Relaxed crystal structures

PtIrBr7 (Cmmm), relaxed in r2SCAN+rVV10:
{"group": "Cmmm", "cell": {"a": 7.262, "b": 10.402, "c": 8.77}, "sites": [["Pt", "2a", 0, 0, 0], ["Ir", "2b", 0.5, 0, 0], ["Br", "2d", 0, 0, 0.5], ["Br", "4i", 0, 0.2601, 0], ["Br", "8o", 0.2478, 0, 0.1928]]}

PtIrBr7 (C2/m), relaxed in r2SCAN+rVV10:
{"group": "C2/m", "cell": {"a": 6.351, "b": 25.63, "c": 6.247, "beta": 107.84}, "sites": [["Ir", "4g", 0, 0.072, 0], ["Pt", "4g", 0.5, 0.1432, 0], ["Br", "4i", 0.2209, 0, 0.2336], ["Br", "8j", 0.7479, 0.0735, 0.2371], ["Br", "8j", 0.2405, 0.1409, 0.2278], ["Br", "8j", 0.7215, 0.2096, 0.2507]]}

PtIrBr7 (R-3), relaxed in r2SCAN+rVV10:
{"group": "R-3", "cell": {"a": 16.848, "c": 17.791}, "sites": [["Ir", "18f", 0.2374, 0.0476, -0.0003], ["Pt", "18f", 0.4749, 0.0945, -0.0028], ["Br", "18f", 0.0998, 0.9509, 0.0783], ["Br", "18f", 0.4, 0.8208, 0.0925], ["Br", "18f", 0.6734, 0.6672, 0.08], ["Br", "18f", 0.9477, 0.5194, 0.0749], ["Br", "18f", 0.242, 0.3763, 0.0781], ["Br", "18f", 0.5278, 0.2322, 0.0733], ["Br", "18f", 0.8144, 0.0933, 0.0773]]}

PtIrBr7 (Fddd), relaxed in r2SCAN+rVV10:
{"group": "Fddd", "origin": 1, "cell": {"a": 7.395, "b": 10.279, "c": 51.175}, "sites": [["Ir", "16g", 0, 0, 0.0359], ["Pt", "16g", 0, 0, 0.1785], ["Br", "16e", 0.2285, 0, 0], ["Br", "32h", 0.0061, 0.2424, 0.0366], ["Br", "32h", 0.2348, 0.0087, 0.0705], ["Br", "32h", 0.0127, 0.2625, 0.1047]]}

PtIrBr7 (P-1), relaxed in r2SCAN+rVV10:
{"group": "P-1", "cell": {"a": 6.371, "b": 13.256, "c": 6.977, "alpha": 58.87, "beta": 90.03, "gamma": 104.31}, "sites": [["Ir", "2i", 0.0694, 0.1442, -0.0044], ["Pt", "2i", 0.6425, 0.2858, -0.0038], ["Br", "2i", 0.116, 0.9347, 0.2349], ["Br", "2i", 0.7092, 0.0765, 0.2328], ["Br", "2i", 0.5726, 0.781, 0.2461], ["Br", "2i", 0.278, 0.2179, 0.2229], ["Br", "2i", 1.0022, 0.6523, 0.2383], ["Br", "2i", 0.8246, 0.344, 0.2476], ["Br", "2i", 0.3951, 0.5079, 0.2485]]}

PtIrBr7 (P-1), relaxed in r2SCAN+rVV10:
{"group": "P-1", "cell": {"a": 6.352, "b": 11.514, "c": 7.41, "alpha": 109.04, "beta": 107.21, "gamma": 80.04}, "sites": [["Ir", "2i", 0.2158, 0.0714, 0.9649], ["Pt", "2i", 0.0666, 0.3554, 0.8206], ["Br", "2i", 0.0597, 0.8675, 0.8346], ["Br", "2i", 0.4969, -0.0055, 0.7686], ["Br", "2i", 0.3463, 0.2827, 0.0935], ["Br", "2i", 0.9458, 0.1441, 0.6967], ["Br", "2i", 0.8039, 0.4342, 0.0431], ["Br", "2i", 0.337, 0.298, 0.624], ["Br", "2i", 0.7834, 0.4127, 0.5502]]}

PtIrBr7 (C2/c), relaxed in r2SCAN+rVV10:
{"group": "C2/c", "cell": {"a": 22.152, "b": 7.32, "c": 12.189, "beta": 97.66}, "sites": [["Ir", "8f", 0.0361, 0.1216, 0.8939], ["Pt", "8f", 0.1782, 0.3742, 0.9663], ["Br", "4e", 0, 0.3531, 0.75], ["Br", "4e", 0, 0.8924, 0.75], ["Br", "8f", 0.0643, 0.8791, 0.0349], ["Br", "8f", 0.0767, 0.3585, 0.0304], ["Br", "8f", 0.1386, 0.1252, 0.8311], ["Br", "8f", 0.2209, 0.1281, 0.1018], ["Br", "8f", 0.1417, 0.6128, 0.8337], ["Br", "8f", 0.2118, 0.6101, 0.1026]]}

PtIrBr7 (P-1), relaxed in r2SCAN+rVV10:
{"group": "P-1", "cell": {"a": 6.342, "b": 13.237, "c": 8.239, "alpha": 133.54, "beta": 82.19, "gamma": 103.86}, "sites": [["Ir", "2i", 0.072, 0.1438, 0.002], ["Pt", "2i", 0.6423, 0.2844, -0.0012], ["Br", "2i", 0.1573, 0.1011, 0.2348], ["Br", "2i", 0.7584, 0.2502, 0.2377], ["Br", "2i", 0.6125, 0.956, 0.2345], ["Br", "2i", 0.3243, 0.3793, 0.2291], ["Br", "2i", 0.0394, 0.8182, 0.2273], ["Br", "2i", 0.868, 0.5245, 0.2436], ["Br", "2i", 0.452, 0.6903, 0.2486]]}

PtIrBr7 (C2221), relaxed in r2SCAN+rVV10:
{"group": "C222_1", "cell": {"a": 6.351, "b": 25.042, "c": 5.935}, "sites": [["Ir", "4b", 0, 0.0675, 0.25], ["Pt", "4b", 0.5, 0.1422, 0.25], ["Br", "4a", 0.819, 0, 0], ["Br", "8c", 0.6769, 0.0707, 0.4851], ["Br", "8c", 0.1707, 0.1392, 0.4778], ["Br", "8c", 0.6608, 0.211, 0.486]]}

PtIrBr7 (C222), relaxed in r2SCAN+rVV10:
{"group": "C222", "cell": {"a": 14.47, "b": 10.301, "c": 7.334}, "sites": [["Ir", "4e", 0.1254, 0, 0], ["Pt", "4k", 0.25, 0.25, 0.2508], ["Br", "4i", 0, 0, 0.2305], ["Br", "8l", 0.128, 0.2419, 0.0046], ["Br", "8l", 0.2453, 0.0092, 0.2425], ["Br", "8l", 0.1286, 0.2586, 0.4839]]}

PtIrBr7 (P21/c), relaxed in r2SCAN+rVV10:
{"group": "P2_1/c", "cell": {"a": 8.214, "b": 10.402, "c": 11.523, "beta": 98.91}, "sites": [["Ir", "4e", 0.8587, 0.1251, 0.0359], ["Pt", "4e", 0.7131, 0.1263, 0.3205], ["Br", "4e", 0.9879, 0.1261, 0.2469], ["Br", "4e", 0.5897, 0.1261, 0.1097], ["Br", "4e", 0.852, 0.1361, 0.5275], ["Br", "4e", 0.7198, 0.3694, 0.3282], ["Br", "4e", 0.8664, 0.8858, 0.0287], ["Br", "4e", 0.4397, 0.1292, 0.3799], ["Br", "4e", 0.7157, 0.8911, 0.3252]]}

PtIrBr7 (P21/c), no spin, relaxed in r2SCAN+rVV10:
{"group": "P2_1/c", "cell": {"a": 11.023, "b": 7.422, "c": 12.07, "beta": 94.98}, "sites": [["Ir", "4e", 0.1432, 0.1245, 0.0322], ["Pt", "4e", 0.2844, 0.1224, 0.3166], ["Br", "4e", 0.2143, 0.3561, 0.1726], ["Br", "4e", 0.2188, 0.8957, 0.1721], ["Br", "4e", 0.0637, 0.8851, 0.9004], ["Br", "4e", 0.3442, 0.3611, 0.4542], ["Br", "4e", 0.0772, 0.1364, 0.3949], ["Br", "4e", 0.3482, 0.8842, 0.4493], ["Br", "4e", 0.4863, 0.1304, 0.2488]]}

PtIrBr7 (C2/m), relaxed in r2SCAN+rVV10:
{"group": "C2/m", "cell": {"a": 6.344, "b": 25.494, "c": 6.36, "beta": 109.43}, "sites": [["Ir", "4g", 0, 0.0722, 0], ["Pt", "4h", 0, 0.1433, 0.5], ["Br", "4i", 0.2329, 0, 0.2271], ["Br", "8j", 0.2348, 0.0734, 0.7548], ["Br", "8j", 0.2287, 0.1412, 0.2488], ["Br", "8j", 0.2418, 0.2095, 0.7394]]}

PtIrBr7 (Pnma), relaxed in r2SCAN+rVV10:
{"group": "Pnma", "cell": {"a": 11.954, "b": 25.402, "c": 6.379}, "sites": [["Pt", "8d", 0.1554, 0.1062, 0.0941], ["Ir", "8d", 0.1531, 0.1776, 0.595], ["Br", "4c", 0.0369, 0.25, 0.7456], ["Br", "4c", 0.2681, 0.25, 0.4424], ["Br", "8d", 0.036, 0.0385, 0.2484], ["Br", "8d", 0.0341, 0.1763, 0.275], ["Br", "8d", 0.0403, 0.1079, 0.7695], ["Br", "8d", 0.2219, 0.5398, 0.4383], ["Br", "8d", 0.2289, 0.6766, 0.4173], ["Br", "8d", 0.2317, 0.6089, 0.9217]]}

PtIrBr7 (Cmc21), no spin, relaxed in r2SCAN+rVV10:
{"group": "Cmc2_1", "cell": {"a": 25.623, "b": 6.356, "c": 11.928}, "sites": [["Ir", "8b", 0.0719, 0.3344, 0], ["Pt", "8b", 0.143, 0.8331, 0.0008], ["Br", "4a", 0, 0.1827, 0.1162], ["Br", "4a", 0, 0.4846, 0.8836], ["Br", "8b", 0.0731, 0.6574, 0.1187], ["Br", "8b", 0.0733, 0.0113, 0.882], ["Br", "8b", 0.1409, 0.163, 0.1135], ["Br", "8b", 0.1408, 0.5074, 0.8862], ["Br", "8b", 0.2096, 0.6831, 0.1234], ["Br", "8b", 0.2089, 0.9801, 0.8755]]}
